Relaxed surfaces of Y4AsS3 (Pm-3m)

Miller indices refer to the conventional cell with roughly a = 5.6 Å. A slab's termination, or an adsorbate's site, needn't be the most stable one. Unless it was free, the lattice is the bulk crystal's, which may come from another functional.

A (100) slab (3 As, 9 S and 12 Y atoms), relaxed in r2SCAN with the first 8 atoms held:
24
Lattice="5.6066 0 0 0 5.6066 0 0 0 29.3164" pbc="T T F"
Y 0 0 13.257
S 2.803 0 13.257
S 0 2.803 13.257
Y 2.803 2.803 13.257
S 0 0 16.06
Y 2.803 0 16.06
Y 0 2.803 16.06
As 2.803 2.803 16.06
S 2.803 0 7.527
S 0 2.803 7.527
Y 2.803 2.803 7.774
Y 0 0 7.891
Y 2.803 0 10.43
Y 0 2.803 10.43
S 0 0 10.527
As 2.803 2.803 10.476
Y 0 0 18.846
S 2.803 0 18.818
S 0 2.803 18.818
Y 2.803 2.803 18.909
Y 2.803 0 21.484
Y 0 2.803 21.484
S 0 0 21.657
As 2.803 2.803 21.921
